Relaxed structures from a DFT study of TiCl4 adsorbed on fluorinated monoclinic HfO2(-111), with 18.3 F per nm²

They can include metastable forms and reference structures, such as a clean host or a free molecule. Learned potentials proposed many of the starting structures, and made any amorphous part.

A slab (Cl4F48Hf36O48Ti), relaxed in r2SCAN+rVV10 with the first 48 atoms held:
137
Lattice="11.8704 0 0 -4.9449 11.0328 0 0 0 32" pbc="T T F"
F 9.338 1.95 5.002
F 3.736 5.632 5
F -1.868 9.308 5
F 0.893 5.012 5.549
F 6.496 1.331 5.55
F 7.156 8.689 5.55
F 2.478 2.905 5.79
F 8.741 6.584 5.793
F 3.136 10.257 5.793
F -0.059 2.375 5.91
F 6.208 6.051 5.912
F 0.603 9.726 5.913
F 7.902 3.656 6.112
F 2.297 7.333 6.113
F -3.308 11.009 6.113
F 10.588 0.273 6.436
F 4.982 3.952 6.436
F -0.624 7.63 6.437
O 4.238 0.622 6.831
Hf 9.644 2.478 6.787
O -1.368 4.301 6.831
Hf 4.039 6.155 6.787
O 4.898 7.978 6.832
Hf -1.566 9.832 6.787
Hf 6.326 0.195 7.047
Hf 0.721 3.875 7.045
Hf 6.986 7.552 7.046
Hf 3.796 2.488 7.232
Hf -1.809 6.166 7.234
Hf 4.457 9.844 7.234
F 8.348 0.873 7.5
F 2.743 4.551 7.499
F -2.862 8.229 7.502
Hf 0.484 0.349 7.714
Hf 6.749 4.027 7.713
Hf 1.143 7.705 7.713
F 1.806 2.053 7.871
O 5.873 2.157 7.941
F 8.072 5.729 7.873
O 0.267 5.835 7.941
F 2.467 9.407 7.875
O 6.533 9.512 7.942
O -0.677 2.062 8.205
O 5.588 5.74 8.205
O -0.017 9.419 8.206
O 8.494 3.226 8.455
O 2.889 6.904 8.455
O -2.716 10.583 8.455
O 3.811 2.912 9.171
O -1.794 6.592 9.171
O 4.473 10.268 9.174
O 6.604 0.204 9.484
O 0.995 3.879 9.478
O 7.261 7.558 9.478
O 0.211 0.251 9.816
O 6.477 3.926 9.816
O 0.87 7.605 9.815
Hf 5.502 1.973 10.09
Hf -0.102 5.65 10.089
Hf 6.165 9.326 10.091
O 4.211 0.42 10.267
Hf -0.292 2.312 10.299
O -1.396 4.098 10.267
Hf 5.971 5.988 10.295
O 4.871 7.774 10.27
Hf 0.369 9.666 10.298
O 9.631 1.684 10.537
Hf 8.531 3.471 10.512
O 4.025 5.36 10.532
Hf 2.924 7.146 10.513
O -1.578 9.04 10.536
Hf -2.68 10.827 10.514
Hf 8.346 0.127 10.719
Hf 2.737 3.808 10.716
Hf -2.866 7.488 10.714
O 1.761 1.852 10.988
O 8.025 5.531 10.983
O 2.422 9.202 10.987
O 7.246 1.902 11.343
O 1.638 5.579 11.332
O -3.965 9.259 11.331
O 4.432 2.866 11.639
O -1.175 6.54 11.638
O 5.092 10.213 11.646
O 0.399 9.91 12.349
O -0.255 2.569 12.351
O 5.994 6.221 12.35
O 2.652 0.054 12.606
O 8.907 3.73 12.61
O 3.308 7.397 12.608
F 0.17 0.059 12.926
O 2.368 3.623 12.858
F 6.437 3.728 12.941
O -3.24 7.298 12.851
F 0.828 7.402 12.938
O 3.025 10.965 12.853
Hf 1.49 1.761 13.087
Hf 7.752 5.442 13.079
Hf 2.15 9.109 13.087
F 5.493 1.218 13.311
F -0.114 4.897 13.318
F 6.158 8.554 13.303
Hf 4.446 3.284 13.578
Hf -1.164 6.959 13.576
Hf 5.112 10.634 13.581
Hf 7.529 1.902 13.726
Hf 1.914 5.577 13.764
Hf -3.69 9.252 13.766
O 9.612 1.476 13.9
Hf -1.411 3.301 14.04
O 4.003 5.151 13.976
Hf 4.853 6.976 14.038
O -1.597 8.829 13.957
Hf -0.749 10.656 14.035
F 3.248 1.831 14.382
F -2.364 5.503 14.378
F 3.916 9.177 14.376
F 0.324 2.106 14.691
F 6.603 5.8 14.69
F 0.985 9.466 14.684
F 8.341 3.345 14.921
F 2.709 7.064 14.911
F -2.876 10.734 14.912
F 5.777 2.866 15.012
F 0.167 6.545 15.016
F 6.49 10.181 14.983
F 7.349 0.738 15.221
F 8.043 8.086 15.249
F 1.746 4.427 15.253
F 4.527 0.156 15.817
F -1.071 3.851 15.811
F 5.174 7.509 15.82
Cl 9.909 0.817 17.106
Cl 2.394 9.382 17.506
Cl 6.591 1.824 18.125
Ti 8.091 0.262 18.207
Cl 8.663 0.015 20.282

A slab (F48Hf36O48), relaxed in r2SCAN+rVV10 with the first 48 atoms held:
132
Lattice="11.8704 0 0 -4.9449 11.0328 0 0 0 28" pbc="T T F"
F 9.338 1.95 5.002
F 3.736 5.632 5
F -1.868 9.308 5
F 6.496 1.331 5.55
F 0.893 5.012 5.549
F 7.156 8.689 5.55
F 2.478 2.905 5.79
F 8.741 6.584 5.793
F 3.136 10.257 5.793
F -0.059 2.375 5.91
F 6.208 6.051 5.912
F 0.603 9.726 5.913
F 7.902 3.656 6.112
F 2.297 7.333 6.113
F -3.308 11.009 6.113
F 10.588 0.273 6.436
F 4.982 3.952 6.436
F -0.624 7.63 6.437
O 4.238 0.622 6.831
Hf 9.644 2.478 6.787
O -1.368 4.301 6.831
Hf 4.039 6.155 6.787
O 4.898 7.978 6.832
Hf -1.566 9.832 6.787
Hf 6.326 0.195 7.047
Hf 0.721 3.875 7.045
Hf 6.986 7.552 7.046
Hf 3.796 2.488 7.232
Hf -1.809 6.166 7.234
Hf 4.457 9.844 7.234
F 8.348 0.873 7.5
F 2.743 4.551 7.499
F -2.862 8.229 7.502
Hf 0.484 0.349 7.714
Hf 6.749 4.027 7.713
Hf 1.143 7.705 7.713
F 1.806 2.053 7.871
O 5.873 2.157 7.941
F 8.072 5.729 7.873
O 0.267 5.835 7.941
F 2.467 9.407 7.875
O 6.533 9.512 7.942
O -0.677 2.062 8.205
O 5.588 5.74 8.205
O -0.017 9.419 8.206
O 8.494 3.226 8.455
O 2.889 6.904 8.455
O -2.716 10.583 8.455
O 3.814 2.882 9.163
O -1.801 6.605 9.166
O 4.463 10.234 9.208
O 0.961 3.893 9.447
O 6.645 0.189 9.524
O 7.255 7.581 9.537
O 0.207 0.247 9.826
O 6.476 3.899 9.804
O 0.869 7.617 9.819
Hf 5.533 1.95 10.079
Hf -0.154 5.669 10.116
O 4.229 0.434 10.247
Hf 6.149 9.351 10.163
Hf -0.308 2.318 10.298
O -1.431 4.093 10.263
Hf 5.956 5.978 10.271
Hf 0.394 9.672 10.322
O 3.981 5.352 10.43
O 4.879 7.753 10.352
O 9.617 1.669 10.548
Hf 8.523 3.448 10.498
Hf 2.912 7.137 10.498
O -1.558 9.068 10.522
Hf -2.66 10.858 10.512
Hf 2.71 3.811 10.631
Hf -2.833 7.499 10.724
Hf 8.398 0.057 10.822
O 1.733 1.883 10.944
O 8.005 5.51 10.945
O 2.452 9.15 11.067
O 1.589 5.574 11.318
O 7.218 1.871 11.421
O -3.909 9.314 11.403
O 4.513 2.98 11.598
O -1.227 6.511 11.664
O 5.108 10.188 11.723
O -0.198 2.733 12.336
O 5.864 5.894 12.342
O 0.506 10.031 12.348
O 2.74 0.282 12.565
O 8.743 3.663 12.623
O 3.232 7.188 12.603
O 2.41 3.66 12.762
O 8.522 7.23 12.783
F 0.206 0.078 13.05
Hf 7.688 5.391 13.014
F 0.693 7.408 13.011
O 3.042 10.884 13.013
Hf 1.465 1.82 13.081
F 6.232 8.372 13.239
Hf 2.125 9.015 13.175
F 5.348 1.398 13.428
Hf 4.349 3.29 13.495
F -0.16 5.057 13.454
O -1.589 8.935 13.479
O 9.76 1.511 13.606
Hf 7.731 1.847 13.615
Hf 1.935 5.633 13.588
F 6.402 3.635 13.732
Hf -1.337 7.006 13.708
Hf -3.657 9.182 13.673
Hf 5.172 10.624 13.851
Hf 4.864 6.919 14.031
Hf -0.74 10.696 13.99
Hf -1.377 3.356 14.105
O 3.967 5.126 14.111
F 4.021 8.91 14.185
F 9.404 5.375 14.339
F 3.118 2.028 14.491
F 0.29 2.09 14.704
F 6.716 6.072 14.671
F 0.942 9.528 14.715
F 2.374 7.217 14.805
F -2.785 10.637 14.837
F 8.606 3.132 15.019
F 6.719 9.822 15.011
F 1.633 4.563 15.133
F -3.127 7.883 15.094
F 6.954 1.243 15.226
F -0.316 6.913 15.309
F 4.404 10.936 15.565
F 4.443 0.228 15.78
F -0.958 3.889 15.856
F 4.897 7.238 15.885
